Relaxed point defects in B3N3H2C4 (R3m)

Each is one defect in a periodic cell, named by the atoms that it adds and removes. Nearby atoms may have rearranged, and its site needn't be the most stable one. Unless it was free, the lattice is the bulk crystal's, which may come from another functional.

N in place of one C atom (B36C47H24N37, charge -1), loosely relaxed in r2SCAN+rVV10:
144
Lattice="7.5196 4.3415 0 7.5196 -4.3415 0 3.7598 -0.7236 -16.5244" pbc="T T T"
N 8.897 -3.546 -13.257
N 11.404 -3.544 -13.263
B 6.39 -2.098 -13.267
B 8.899 -2.101 -13.264
B 11.404 -2.101 -13.265
B 13.91 -2.098 -13.268
N 5.137 -1.375 -13.265
N 7.644 -1.375 -13.271
N 10.15 -1.374 -13.271
N 12.656 -1.373 -13.268
N 15.163 -1.375 -13.272
B 5.135 0.071 -13.254
B 7.643 0.071 -13.267
B 10.151 0.072 -13.269
B 12.658 0.073 -13.265
B 15.166 0.072 -13.266
N 6.39 0.797 -13.265
N 8.896 0.796 -13.271
N 11.403 0.796 -13.266
N 13.911 0.797 -13.272
B 8.899 2.244 -13.268
B 11.403 2.245 -13.255
N 10.149 2.966 -13.27
B 10.153 -4.272 -13.24
H 12.544 -2.895 -10.681
H 10.045 1.461 -10.683
H 7.515 -2.876 -10.627
H 9.962 -2.792 -10.649
H 6.307 -0.764 -10.623
H 8.791 -0.711 -10.637
H 11.269 -0.712 -10.647
H 13.796 -0.719 -10.636
H 16.183 -0.694 -10.649
H 7.517 1.473 -10.647
H 12.605 1.458 -10.623
N 3.386 -0.492 -9.884
H 4.323 -1.033 -9.751
C 12.513 -2.914 -9.578
C 10.046 1.498 -9.579
C 7.523 -2.881 -9.52
C 9.986 -2.814 -9.547
C 6.326 -0.742 -9.514
C 8.798 -0.69 -9.53
C 11.281 -0.703 -9.541
C 13.782 -0.737 -9.53
C 16.214 -0.705 -9.547
C 12.591 1.432 -9.514
C 7.516 1.458 -9.541
C 8.756 -3.591 -9.051
C 11.202 -3.594 -9.14
C 12.524 -1.45 -9.065
C 6.265 0.717 -9.063
C 8.788 0.759 -9.066
C 11.298 0.755 -9.064
C 9.979 2.975 -9.142
C 5.229 -1.554 -8.962
C 7.57 -1.428 -9.032
C 10.027 -1.4 -9.04
C 15.011 -1.446 -9.04
C 13.808 0.696 -9.031
C 3.756 0.717 -7.563
C 10.045 2.928 -7.564
C 8.778 -3.603 -7.496
C 5.053 -1.453 -7.485
C 7.543 -1.435 -7.472
C 10.039 -1.427 -7.492
C 12.535 -1.446 -7.508
C 6.268 0.732 -7.51
C 8.789 0.748 -7.509
C 11.288 0.745 -7.511
C 13.802 0.724 -7.472
C 7.524 2.9 -7.493
C 6.298 -2.17 -6.954
C 8.794 -2.155 -6.995
C 11.287 -2.176 -7.038
C 2.519 0.011 -7.044
C 5.014 0.007 -7.042
C 7.532 0.023 -7.011
C 10.04 0.024 -7.012
C 12.535 0.006 -7.012
C 15.053 0.002 -6.995
C 6.27 2.176 -7.012
C 8.798 2.195 -7.039
C 11.289 2.196 -7.043
H 8.81 -2.163 -5.889
H 11.291 -2.216 -5.932
H 2.544 -0.005 -5.937
H 4.983 0.036 -5.935
H 7.531 0.047 -5.905
H 10.041 0.043 -5.906
H 12.512 -0.004 -5.905
H 15.067 -0.008 -5.889
H 6.253 2.165 -5.906
H 8.835 2.21 -5.933
H 11.248 2.206 -5.935
H 6.335 -2.194 -5.845
B 8.917 -3.543 -3.243
N 7.664 -2.819 -3.242
N 10.169 -2.819 -3.243
B 5.156 -1.372 -3.248
B 7.665 -1.372 -3.243
B 10.172 -1.372 -3.243
B 12.677 -1.373 -3.248
N 3.902 -0.648 -3.246
N 6.409 -0.649 -3.245
N 8.917 -0.649 -3.243
N 11.423 -0.647 -3.247
N 13.928 -0.648 -3.25
B 3.904 0.799 -3.246
B 6.41 0.797 -3.247
B 8.917 0.798 -3.244
B 11.424 0.8 -3.249
B 13.93 0.799 -3.25
N 5.157 1.522 -3.247
N 7.662 1.522 -3.246
N 10.168 1.523 -3.246
N 12.676 1.523 -3.248
B 7.663 2.969 -3.248
B 10.169 2.969 -3.246
N 8.915 3.693 -3.246
N 8.437 -3.773 -0.004
B 7.182 -3.049 -0.003
B 9.688 -3.049 -0.003
N 4.678 -1.602 -0.002
N 7.184 -1.602 -0.004
N 9.691 -1.602 -0.004
N 12.197 -1.602 -0.004
B 3.423 -0.879 -0.001
B 5.928 -0.879 -0.002
B 8.435 -0.879 -0.003
B 10.942 -0.879 -0.004
B 13.449 -0.878 -0.003
N 3.424 0.569 -0.003
N 5.931 0.569 -0.003
N 8.437 0.568 -0.004
N 10.944 0.568 -0.004
N 13.451 0.569 -0.005
B 4.676 1.292 -0.002
B 7.182 1.292 -0.003
B 9.688 1.292 -0.004
B 12.195 1.292 -0.002
N 7.184 2.74 -0.004
N 9.691 2.739 -0.002
B 8.436 3.463 -0.002

N in place of one H atom (B36C48H23N37, charge +2), loosely relaxed in r2SCAN+rVV10:
144
Lattice="7.5196 4.3415 0 7.5196 -4.3415 0 3.7598 -0.7236 -16.5244" pbc="T T T"
N 10.034 -4.317 -16.518
N 12.54 -4.318 -16.516
B 8.782 -3.592 -16.519
B 11.287 -3.593 -16.515
B 13.793 -3.592 -16.518
N 6.274 -2.147 -16.522
N 8.781 -2.147 -16.521
N 11.287 -2.147 -16.517
N 13.793 -2.147 -16.519
N 16.301 -2.147 -16.518
B 5.021 -1.422 -16.516
B 7.528 -1.423 -16.52
B 10.035 -1.421 -16.516
B 12.541 -1.422 -16.516
B 15.047 -1.423 -16.518
B 17.554 -1.421 -16.515
N 10.034 0.024 -16.516
N 12.541 0.024 -16.519
B 8.782 0.749 -16.517
B 11.288 0.749 -16.515
B 13.794 0.749 -16.52
N 11.287 2.194 -16.517
B 10.025 -4.354 -13.251
B 6.265 -2.182 -13.251
B 8.771 -2.183 -13.251
B 13.784 -2.183 -13.251
B 5.011 -0.012 -13.251
B 7.517 -0.011 -13.251
B 10.024 -0.011 -13.252
B 12.531 -0.011 -13.251
B 15.038 -0.011 -13.251
B 8.771 2.159 -13.252
B 11.278 2.159 -13.252
N 8.772 -3.628 -13.235
N 11.278 -3.628 -13.232
B 11.278 -2.182 -13.25
N 5.012 -1.458 -13.235
N 7.519 -1.457 -13.234
N 10.025 -1.457 -13.232
N 12.531 -1.457 -13.233
N 15.037 -1.457 -13.236
N 6.264 0.714 -13.235
N 8.771 0.713 -13.236
N 11.278 0.713 -13.235
N 13.785 0.714 -13.235
N 10.024 2.884 -13.235
H 7.523 -2.892 -10.672
H 3.761 -0.694 -10.657
H 6.259 -0.719 -10.67
H 8.794 -0.724 -10.664
H 11.279 -0.73 -10.654
H 13.763 -0.725 -10.663
H 16.298 -0.72 -10.67
H 7.514 1.449 -10.671
H 10.031 1.446 -10.666
H 12.526 1.446 -10.666
H 10.039 -2.887 -10.649
H 12.519 -2.886 -10.649
C 7.522 -2.887 -9.57
C 3.76 -0.727 -9.555
C 6.264 -0.718 -9.567
C 8.765 -0.712 -9.562
C 11.279 -0.715 -9.552
C 13.794 -0.712 -9.561
C 16.295 -0.719 -9.568
C 10.026 1.45 -9.563
C 12.533 1.45 -9.563
C 7.517 1.454 -9.569
C 10.024 -2.892 -9.547
C 12.535 -2.892 -9.547
C 8.769 -3.622 -9.062
C 5.013 -1.451 -9.06
C 7.517 -1.448 -9.066
C 15.04 -1.448 -9.066
C 6.268 0.72 -9.061
C 8.768 0.725 -9.063
C 11.278 0.723 -9.057
C 13.788 0.725 -9.064
C 10.024 2.891 -9.06
C 11.278 -3.607 -9.041
C 10.033 -1.454 -9.048
C 12.523 -1.454 -9.048
C 8.773 -3.616 -7.514
C 5.017 -1.45 -7.517
C 7.515 -1.437 -7.524
C 9.961 -1.409 -7.531
C 12.602 -1.407 -7.533
C 3.759 0.661 -7.518
C 6.267 0.725 -7.514
C 8.765 0.735 -7.521
C 11.279 0.729 -7.51
C 13.796 0.734 -7.521
C 7.525 2.905 -7.525
C 10.023 2.892 -7.518
C 6.27 -2.176 -7.009
C 8.764 -2.179 -7.009
C 2.496 -0.01 -7.002
C 5.02 -0.011 -7.001
C 7.521 -0.003 -7.012
C 10.02 0.002 -7.006
C 12.536 0.001 -7.007
C 15.036 -0.003 -7.012
C 6.272 2.163 -7.009
C 8.767 2.166 -7.009
C 11.278 2.168 -7.008
C 11.271 -2.179 -6.86
H 6.273 -2.174 -5.906
H 8.777 -2.164 -5.907
H 2.511 -0.005 -5.9
H 5.006 -0.006 -5.899
H 7.522 -0.006 -5.909
H 10.013 -0.015 -5.904
H 12.546 -0.015 -5.904
H 15.035 -0.006 -5.909
H 6.261 2.179 -5.907
H 8.765 2.169 -5.906
H 11.278 2.173 -5.905
N 11.28 -2.174 -5.594
N 7.515 -2.911 -3.262
N 3.755 -0.739 -3.256
N 6.262 -0.742 -3.259
N 8.77 -0.741 -3.259
N 13.781 -0.741 -3.258
N 7.516 1.43 -3.261
N 10.021 1.43 -3.268
N 12.53 1.43 -3.268
N 8.768 3.601 -3.26
B 8.766 -3.638 -3.221
N 10.018 -2.913 -3.19
B 5.007 -1.465 -3.245
B 7.516 -1.464 -3.245
B 10.02 -1.468 -3.212
B 12.532 -1.469 -3.21
N 11.277 -0.738 -3.219
B 3.755 0.706 -3.201
B 6.265 0.702 -3.22
B 8.768 0.704 -3.248
B 11.275 0.712 -3.238
B 13.782 0.704 -3.247
N 5.013 1.427 -3.188
B 7.515 2.877 -3.244
B 10.021 2.877 -3.246
N 3.767 0.747 0.001
N 11.287 0.747 0

N in place of one H atom (B36C48H23N37, charge -2), loosely relaxed in r2SCAN+rVV10:
144
Lattice="7.5196 4.3415 0 7.5196 -4.3415 0 3.7598 -0.7236 -16.5244" pbc="T T T"
B 10.024 -4.363 -13.334
N 8.77 -3.638 -13.328
N 11.277 -3.638 -13.33
B 6.264 -2.192 -13.334
B 8.77 -2.192 -13.334
B 11.277 -2.192 -13.334
B 13.784 -2.193 -13.338
N 5.011 -1.467 -13.329
N 7.517 -1.467 -13.329
N 10.023 -1.468 -13.328
N 12.531 -1.468 -13.331
N 15.037 -1.468 -13.331
B 5.011 -0.021 -13.335
B 7.517 -0.021 -13.336
B 10.024 -0.022 -13.334
B 12.53 -0.022 -13.334
B 15.036 -0.022 -13.334
N 6.264 0.703 -13.33
N 8.771 0.703 -13.329
N 11.277 0.704 -13.328
N 13.783 0.703 -13.329
B 8.77 2.149 -13.335
B 11.277 2.149 -13.334
N 10.024 2.874 -13.329
H 7.351 -3.009 -10.512
H 9.879 -2.984 -10.48
H 12.334 -2.973 -10.475
H 8.643 -0.85 -10.496
H 11.118 -0.864 -10.476
H 13.572 -0.853 -10.486
H 3.59 -0.78 -10.496
H 6.095 -0.814 -10.515
H 16.114 -0.82 -10.512
H 7.341 1.349 -10.514
H 9.866 1.337 -10.516
H 12.363 1.334 -10.514
C 7.349 -3.002 -9.402
C 9.861 -2.994 -9.369
C 12.352 -2.991 -9.364
C 3.589 -0.814 -9.386
C 6.097 -0.822 -9.404
C 8.613 -0.834 -9.385
C 11.111 -0.84 -9.365
C 13.602 -0.835 -9.376
C 16.118 -0.825 -9.401
C 7.347 1.343 -9.404
C 9.861 1.342 -9.405
C 12.361 1.341 -9.404
C 8.603 -3.721 -8.905
C 11.106 -3.71 -8.865
C 7.35 -1.552 -8.919
C 9.864 -1.557 -8.864
C 12.352 -1.556 -8.852
C 14.865 -1.552 -8.909
C 4.844 -1.549 -8.919
C 6.094 0.626 -8.907
C 8.605 0.621 -8.919
C 11.111 0.615 -8.908
C 13.613 0.618 -8.908
C 9.855 2.794 -8.919
C 8.6 -3.722 -7.352
C 4.844 -1.549 -7.368
C 7.345 -1.548 -7.367
C 6.097 0.619 -7.355
C 8.604 0.622 -7.368
C 11.108 0.623 -7.356
C 13.612 0.621 -7.355
C 7.348 2.791 -7.355
C 9.854 2.789 -7.367
C 9.853 -1.556 -7.297
C 12.353 -1.555 -7.276
C 3.584 0.624 -7.296
C 6.096 -2.27 -6.879
C 8.583 -2.272 -6.858
C 2.328 -0.117 -6.858
C 4.849 -0.109 -6.86
C 7.353 -0.101 -6.877
C 9.853 -0.093 -6.862
C 14.867 -0.102 -6.868
C 8.604 2.067 -6.88
C 11.111 2.072 -6.878
C 12.361 -0.093 -6.846
C 6.104 2.064 -6.846
C 11.085 -2.284 -6.671
H 6.095 -2.266 -5.779
H 8.569 -2.287 -5.765
H 2.307 -0.124 -5.764
H 4.873 -0.137 -5.77
H 7.359 -0.105 -5.78
H 9.841 -0.059 -5.771
H 14.867 -0.103 -5.767
H 8.607 2.065 -5.78
H 11.111 2.078 -5.781
H 12.357 -0.058 -5.748
H 6.132 2.043 -5.749
N 10.915 -2.382 -5.179
B 10.45 -1.408 -3.87
B 4.01 1.064 -3.868
N 4.102 -0.51 -3.699
N 9.13 -0.541 -3.699
B 2.88 -1.238 -3.478
B 5.342 -1.219 -3.501
B 7.89 -1.234 -3.483
N 6.617 -0.515 -3.454
N 11.665 -0.518 -3.491
B 9.138 0.888 -3.504
N 10.385 1.641 -3.455
N 5.388 1.67 -3.496
N 5.368 -2.679 -3.368
B 12.903 -1.238 -3.405
B 6.603 0.942 -3.44
B 11.642 0.899 -3.436
N 7.887 1.642 -3.377
B 6.632 -3.4 -3.313
N 7.88 -2.682 -3.329
N 1.621 -0.524 -3.312
N 14.162 -0.511 -3.268
B 7.896 3.095 -3.311
B 9.167 -3.394 -3.223
N 10.377 -2.692 -3.022
B 10.156 -2.786 -0.309
N 6.388 -3.514 -0.15
N 8.894 -3.515 -0.222
B 5.135 -2.789 -0.175
B 7.645 -2.791 -0.201
N 2.63 -1.341 -0.172
N 5.137 -1.343 -0.157
N 7.644 -1.343 -0.172
N 10.149 -1.338 -0.197
N 12.653 -1.344 -0.183
B 1.376 -0.615 -0.202
B 3.884 -0.612 -0.196
B 6.392 -0.619 -0.182
B 8.902 -0.62 -0.198
B 11.398 -0.619 -0.213
B 13.905 -0.62 -0.184
N 3.888 0.825 -0.193
N 6.391 0.827 -0.158
N 8.897 0.829 -0.159
N 11.402 0.83 -0.161
B 5.133 1.549 -0.209
B 7.643 1.552 -0.174
B 10.15 1.556 -0.184
N 7.641 2.998 -0.15

N in place of one B atom (B35C48H24N37, charge -2), loosely relaxed in r2SCAN+rVV10:
144
Lattice="7.5196 4.3415 0 7.5196 -4.3415 0 3.7598 -0.7236 -16.5244" pbc="T T T"
B 10.881 -3.756 -16.487
N 10.814 -2.306 -16.494
B 12.084 -1.584 -16.494
B 14.616 -1.579 -16.488
B 17.148 -1.583 -16.499
B 10.831 0.584 -16.492
N 10.898 2.035 -16.494
N 12.164 -4.47 -16.378
N 13.348 -2.291 -16.426
N 15.885 -2.29 -16.441
N 9.55 -0.129 -16.391
B 13.407 -3.715 -16.1
B 8.31 0.628 -16.115
N 7.104 0.115 -15.502
B 7.134 -0.134 -13.928
N 7.144 -1.622 -13.503
B 8.376 -2.323 -13.364
N 5.871 0.569 -13.36
N 8.416 0.57 -13.396
B 13.432 2.017 -13.363
B 13.404 -2.35 -13.283
N 9.646 -1.605 -13.293
N 14.664 -1.613 -13.295
B 4.648 -0.151 -13.281
B 9.639 -0.151 -13.301
B 14.664 -0.17 -13.282
N 13.413 0.56 -13.259
N 15.915 0.561 -13.258
B 8.404 1.992 -13.3
N 12.163 2.735 -13.289
N 10.899 -3.773 -13.197
B 10.894 -2.326 -13.233
N 12.154 -1.604 -13.194
B 12.158 -0.158 -13.224
B 17.169 -0.158 -13.222
N 10.909 0.569 -13.212
B 10.914 2.016 -13.242
N 9.655 2.737 -13.206
H 7.518 -2.902 -10.666
H 10.022 -2.904 -10.663
H 12.531 -2.907 -10.664
H 3.757 -0.733 -10.664
H 6.268 -0.729 -10.669
H 8.766 -0.732 -10.666
H 11.275 -0.734 -10.663
H 13.782 -0.736 -10.665
H 16.29 -0.735 -10.664
H 7.515 1.43 -10.666
H 10.021 1.436 -10.663
H 12.529 1.438 -10.665
C 7.517 -2.904 -9.561
C 10.023 -2.905 -9.559
C 12.53 -2.905 -9.559
C 3.757 -0.734 -9.56
C 6.264 -0.733 -9.563
C 8.77 -0.734 -9.561
C 11.276 -0.734 -9.559
C 13.783 -0.734 -9.561
C 16.29 -0.734 -9.56
C 7.517 1.436 -9.561
C 10.023 1.437 -9.559
C 12.53 1.437 -9.561
C 8.77 -3.627 -9.069
C 11.277 -3.627 -9.068
C 5.011 -1.455 -9.07
C 7.517 -1.456 -9.071
C 10.023 -1.456 -9.069
C 12.53 -1.456 -9.069
C 15.037 -1.457 -9.07
C 6.264 0.714 -9.07
C 8.771 0.714 -9.069
C 11.277 0.715 -9.069
C 13.784 0.715 -9.071
C 10.024 2.886 -9.068
C 8.772 -3.625 -7.514
C 5.012 -1.454 -7.515
C 7.519 -1.454 -7.516
C 10.025 -1.454 -7.515
C 12.532 -1.455 -7.515
C 3.759 0.716 -7.513
C 6.265 0.716 -7.515
C 8.772 0.717 -7.516
C 11.279 0.717 -7.515
C 13.785 0.716 -7.516
C 7.519 2.886 -7.516
C 10.025 2.887 -7.514
C 6.266 -2.177 -7.026
C 8.772 -2.176 -7.025
C 11.279 -2.177 -7.024
C 2.506 -0.006 -7.022
C 5.013 -0.006 -7.023
C 7.519 -0.006 -7.025
C 10.026 -0.006 -7.025
C 12.533 -0.006 -7.026
C 15.039 -0.006 -7.026
C 6.266 2.164 -7.025
C 8.772 2.165 -7.024
C 11.279 2.165 -7.022
H 6.264 -2.179 -5.921
H 8.771 -2.179 -5.92
H 11.279 -2.178 -5.918
H 2.507 -0.01 -5.916
H 5.01 -0.009 -5.917
H 7.518 -0.008 -5.92
H 10.025 -0.007 -5.92
H 12.532 -0.007 -5.921
H 15.038 -0.009 -5.921
H 6.265 2.163 -5.921
H 8.772 2.164 -5.919
H 11.278 2.167 -5.917
B 8.326 -1.146 -3.257
B 13.336 -1.149 -3.264
N 7.073 -0.42 -3.264
N 9.581 -0.424 -3.256
N 12.083 -0.424 -3.265
N 14.588 -0.42 -3.268
N 5.823 1.748 -3.25
B 7.063 -3.314 -3.243
N 5.816 -2.59 -3.222
N 8.321 -2.591 -3.244
B 10.832 -1.158 -3.207
B 5.803 -1.136 -3.162
B 7.081 1.028 -3.242
B 9.595 1.032 -3.174
B 12.066 1.031 -3.18
N 8.328 1.753 -3.217
B 8.339 3.207 -3.158
B 9.571 -3.333 -3.104
N 10.831 -2.597 -3.117
B 4.571 1.008 -3.11
N 2.04 -0.414 -2.997
N 4.583 -0.415 -3.007
N 10.831 1.735 -3.045
B 3.313 -1.147 -2.543
N 3.332 -1.038 -0.928
N 4.55 -1.622 -0.349
N 9.64 2.719 -0.343
B 9.601 1.293 -0.177
B 12.11 1.294 -0.18
N 10.855 0.564 -0.15
B 5.76 -0.85 -0.05
N 8.331 0.586 -0.028
N 13.38 0.587 -0.029
B 8.431 3.492 -0.044

N in place of one B atom (B35C48H24N37, charge -1, atomic moments summing to 0.7 μB), loosely relaxed in r2SCAN+rVV10:
144
Lattice="7.5196 4.3415 0 7.5196 -4.3415 0 3.7598 -0.7236 -16.5244" pbc="T T T"
N 10.836 -2.367 -16.452
B 9.555 -1.636 -16.477
B 12.105 -1.645 -16.453
B 17.168 -1.645 -16.453
N 12.109 -0.199 -16.495
N 17.163 -0.198 -16.493
N 10.917 1.975 -16.451
B 12.198 2.705 -16.473
B 10.902 -3.817 -16.434
N 13.365 -2.355 -16.399
N 15.907 -2.355 -16.405
B 14.637 -1.652 -16.438
B 10.852 0.525 -16.438
N 4.662 -0.19 -16.34
N 9.573 -0.19 -16.345
B 5.898 0.569 -16.073
B 8.339 0.57 -16.078
N 7.121 0.031 -15.512
B 7.134 -0.224 -13.873
N 7.139 -1.707 -13.51
B 8.375 -2.413 -13.364
N 5.868 0.482 -13.369
N 8.407 0.482 -13.381
B 13.423 1.929 -13.362
B 13.399 -2.433 -13.28
N 9.642 -1.694 -13.299
N 14.658 -1.699 -13.288
B 14.66 -0.256 -13.273
B 4.64 -0.242 -13.285
B 9.635 -0.241 -13.292
N 13.409 0.474 -13.261
N 15.911 0.475 -13.261
B 8.397 1.908 -13.285
N 12.156 2.647 -13.296
N 10.895 -3.861 -13.208
B 10.89 -2.415 -13.235
N 12.148 -1.691 -13.199
B 12.153 -0.245 -13.218
B 17.165 -0.248 -13.218
N 10.902 0.48 -13.212
B 10.907 1.926 -13.237
N 9.649 2.648 -13.203
H 7.516 -2.901 -10.679
H 10.02 -2.903 -10.676
H 12.528 -2.905 -10.677
H 3.755 -0.731 -10.677
H 6.266 -0.729 -10.682
H 8.765 -0.731 -10.679
H 11.273 -0.733 -10.675
H 13.781 -0.734 -10.676
H 16.287 -0.734 -10.676
H 7.514 1.433 -10.678
H 10.019 1.437 -10.676
H 12.528 1.439 -10.678
C 7.516 -2.903 -9.574
C 10.022 -2.904 -9.571
C 12.528 -2.904 -9.573
C 3.756 -0.733 -9.573
C 6.262 -0.732 -9.577
C 8.768 -0.733 -9.574
C 11.275 -0.733 -9.571
C 13.781 -0.733 -9.572
C 16.288 -0.733 -9.572
C 7.515 1.437 -9.574
C 10.021 1.438 -9.572
C 12.528 1.438 -9.573
C 8.769 -3.626 -9.083
C 11.276 -3.626 -9.082
C 5.01 -1.454 -9.084
C 7.515 -1.454 -9.084
C 10.022 -1.454 -9.082
C 12.529 -1.455 -9.083
C 15.035 -1.455 -9.083
C 6.263 0.716 -9.083
C 8.769 0.716 -9.083
C 11.275 0.716 -9.082
C 13.782 0.717 -9.084
C 10.022 2.887 -9.082
C 8.769 -3.625 -7.528
C 5.009 -1.454 -7.529
C 7.516 -1.454 -7.529
C 10.023 -1.454 -7.528
C 12.53 -1.454 -7.528
C 3.756 0.716 -7.528
C 6.263 0.716 -7.529
C 8.77 0.716 -7.528
C 11.276 0.717 -7.528
C 13.783 0.716 -7.529
C 7.516 2.887 -7.528
C 10.023 2.887 -7.528
C 6.263 -2.176 -7.041
C 8.77 -2.176 -7.039
C 11.277 -2.176 -7.038
C 2.503 -0.006 -7.038
C 5.01 -0.006 -7.039
C 7.517 -0.005 -7.039
C 10.023 -0.005 -7.038
C 12.53 -0.005 -7.039
C 15.036 -0.005 -7.039
C 6.264 2.165 -7.039
C 8.77 2.165 -7.038
C 11.277 2.165 -7.038
H 6.262 -2.178 -5.934
H 8.768 -2.177 -5.932
H 11.276 -2.177 -5.931
H 2.502 -0.007 -5.931
H 5.009 -0.008 -5.932
H 7.516 -0.007 -5.933
H 10.022 -0.006 -5.932
H 12.53 -0.006 -5.932
H 15.034 -0.006 -5.933
H 6.263 2.164 -5.932
H 8.769 2.165 -5.932
H 11.276 2.165 -5.932
B 7.06 -3.169 -3.217
B 9.568 -3.172 -3.182
N 5.809 -2.444 -3.233
N 8.314 -2.445 -3.215
N 10.822 -2.445 -3.179
B 5.808 -0.997 -3.211
B 8.317 -1 -3.215
B 10.823 -1.001 -3.2
B 13.329 -1.001 -3.217
N 2.043 -0.271 -3.187
N 4.562 -0.271 -3.196
N 7.065 -0.274 -3.225
N 9.571 -0.274 -3.223
N 12.076 -0.274 -3.225
N 14.581 -0.273 -3.224
B 4.556 1.17 -3.186
B 7.064 1.172 -3.217
B 9.571 1.172 -3.212
B 12.074 1.172 -3.215
N 5.811 1.896 -3.218
N 8.317 1.896 -3.23
N 10.823 1.896 -3.201
B 8.316 3.342 -3.206
B 3.303 -0.993 -3.118
N 3.354 -1.051 -0.547
N 4.551 -1.686 -0.13
N 10.877 0.497 -0.06
N 9.681 2.653 -0.126
B 9.626 1.216 -0.037
B 12.127 1.218 -0.038
